Relaxed structures: Pm-3m LaZn(100) on I4/mmm In(110)

4 cells of LaZn(100) on 5 of In(110), with [001] along [3-3-1]; the film is strained by −0.1% and −1.1% in the plane and +0.8% along its normal. The learned potential PET-MAD placed the film on the substrate, for up to three pairs of terminations. DFT then relaxed up to 6 Å on each side of the interface, with the rest of the substrate held and the rest of the film rigid, and the same atoms of each slab alone.

The interface (25 In, 16 La and 16 Zn atoms), relaxed in r2SCAN+rVV10:
57
Lattice="3.2605 6.6448 0 -6.6761 3.3224 0 0 0 38.4" pbc="T T F"
In -6.675 3.321 6.768
In -3.352 3.321 6.768
In -0.03 3.321 6.768
In -3.383 6.644 6.768
In -0.061 6.643 6.768
In -1.676 1.656 9.104
In -5.029 4.978 9.104
In -1.707 4.978 9.104
In 1.616 4.978 9.104
In -1.738 8.301 9.104
In 0 0 11.439
In -3.354 3.322 11.439
In -0.031 3.322 11.439
In -3.385 6.645 11.439
In -0.062 6.645 11.439
In -5.563 5.018 13.837
In -1.323 8.295 13.796
In -1.709 4.559 13.927
In 1.487 5.519 13.945
In -1.764 1.724 15.249
In -3.459 6.712 15.344
In 0.787 2.308 16.906
In -2.898 4.116 16.904
In 2.645 6.016 16.917
In -1.071 7.863 16.918
La -0.136 5.082 18.912
La -1.764 1.75 18.982
La -3.475 6.734 18.955
La -5.098 3.42 19.43
Zn 0.657 2.808 21.007
Zn -2.412 4.327 20.998
Zn 2.155 5.82 20.997
Zn -0.939 7.361 21.006
La -1.766 1.753 22.751
La -3.474 6.737 22.777
La -5.105 3.417 22.872
La -0.135 5.085 23.061
Zn 0.719 2.588 24.78
Zn -2.619 4.25 24.78
Zn 2.349 5.911 24.78
Zn -0.989 7.572 24.78
La -1.766 1.758 26.663
La -5.104 3.419 26.663
La -0.135 5.08 26.663
La -3.473 6.741 26.663
Zn 0.725 2.589 28.542
Zn -2.613 4.251 28.542
Zn 2.356 5.912 28.542
Zn -0.983 7.573 28.542
La -1.763 1.749 30.415
La -5.101 3.41 30.415
La -0.133 5.071 30.415
La -3.471 6.733 30.415
Zn 0.725 2.58 32.102
Zn -2.613 4.241 32.102
Zn 2.355 5.902 32.102
Zn -0.983 7.563 32.102

The strained slab of Pm-3m LaZn(100) alone (16 La and 16 Zn atoms), relaxed in r2SCAN+rVV10:
32
Lattice="3.2605 6.6448 0 -6.6761 3.3224 0 0 0 25.92" pbc="T T F"
La -1.77 1.773 6.483
La -5.114 3.437 6.504
La -0.143 5.074 6.473
La -3.492 6.745 6.499
Zn 0.698 2.603 8.227
Zn -2.616 4.259 8.214
Zn 2.324 5.925 8.206
Zn -0.989 7.566 8.188
La -1.778 1.767 10.143
La -5.113 3.422 10.13
La -0.146 5.091 10.146
La -3.484 6.751 10.135
Zn 0.708 2.597 12.015
Zn -2.63 4.258 12.015
Zn 2.338 5.919 12.015
Zn -1 7.58 12.015
La -1.776 1.766 13.898
La -5.114 3.428 13.898
La -0.146 5.089 13.898
La -3.484 6.75 13.898
Zn 0.714 2.598 15.777
Zn -2.624 4.259 15.777
Zn 2.345 5.92 15.777
Zn -0.993 7.582 15.777
La -1.774 1.758 17.65
La -5.112 3.419 17.65
La -0.144 5.08 17.65
La -3.482 6.741 17.65
Zn 0.714 2.588 19.337
Zn -2.624 4.249 19.337
Zn 2.344 5.911 19.337
Zn -0.994 7.572 19.337

The interface (25 In, 16 La and 16 Zn atoms), relaxed in r2SCAN+rVV10:
57
Lattice="3.2605 6.6448 0 -6.6761 3.3224 0 0 0 38.4" pbc="T T F"
In -6.675 3.321 7.287
In -3.352 3.321 7.287
In -0.03 3.321 7.287
In -3.383 6.644 7.287
In -0.061 6.643 7.287
In -1.676 1.656 9.622
In -5.029 4.978 9.622
In -1.707 4.978 9.622
In 1.616 4.978 9.622
In -1.738 8.301 9.622
In 0 0 11.957
In -3.354 3.322 11.957
In -0.031 3.322 11.957
In -3.385 6.645 11.957
In -0.062 6.645 11.957
In -1.661 1.703 14.362
In -1.722 4.959 14.362
In 1.63 4.98 14.362
In -1.765 8.311 14.367
In -5.029 4.983 14.48
In -0.054 6.654 16.36
In -0.352 2.671 16.872
In -6.01 2.999 16.873
In -3.012 3.985 16.877
In -4.03 6.98 16.864
Zn 0.593 4.804 18.473
Zn -1.901 6.034 18.487
Zn 1.795 7.272 18.487
Zn -0.697 8.502 18.483
La -5.02 4.993 19.358
La -1.679 3.33 20.087
La -3.393 8.312 20.079
La -0.051 6.648 20.883
Zn -0.429 0.973 21.875
Zn -4.3 2.9 21.871
Zn 0.938 3.753 21.879
Zn -2.934 5.682 21.875
La -1.68 3.324 23.956
La -5.018 4.986 23.956
La -0.05 6.647 23.956
La -3.388 8.308 23.956
Zn -0.826 0.833 25.839
Zn -4.165 2.494 25.839
Zn 0.804 4.155 25.839
Zn -2.534 5.816 25.839
La -1.683 3.321 27.651
La -5.021 4.982 27.651
La -0.052 6.643 27.651
La -3.39 8.304 27.651
Zn -0.826 0.825 29.6
Zn -4.164 2.486 29.6
Zn 0.804 4.148 29.6
Zn -2.534 5.809 29.6
La -1.683 3.31 31.277
La -5.021 4.971 31.277
La -0.053 6.633 31.277
La -3.391 8.294 31.277

The strained slab of Pm-3m LaZn(100) alone (16 La and 16 Zn atoms), relaxed in r2SCAN+rVV10:
32
Lattice="3.2605 6.6448 0 -6.6761 3.3224 0 0 0 25.92" pbc="T T F"
Zn 0.566 4.814 6.464
Zn -1.878 6.019 6.466
Zn 1.778 7.262 6.464
Zn -0.666 8.467 6.458
La -5.018 4.98 7.438
La -1.682 3.319 8.141
La -3.387 8.304 8.1
La -0.051 6.645 8.693
Zn -0.363 0.976 9.828
Zn -4.33 2.952 9.835
Zn 0.968 3.691 9.832
Zn -2.998 5.665 9.828
La -1.682 3.324 11.988
La -5.019 4.985 11.988
La -0.051 6.646 11.988
La -3.389 8.307 11.988
Zn -0.828 0.832 13.87
Zn -4.166 2.493 13.87
Zn 0.803 4.154 13.87
Zn -2.535 5.815 13.87
La -1.684 3.32 15.682
La -5.022 4.981 15.682
La -0.053 6.642 15.682
La -3.392 8.303 15.682
Zn -0.827 0.824 17.631
Zn -4.165 2.486 17.631
Zn 0.803 4.147 17.631
Zn -2.535 5.808 17.631
La -1.684 3.309 19.308
La -5.022 4.971 19.308
La -0.054 6.632 19.308
La -3.392 8.293 19.308
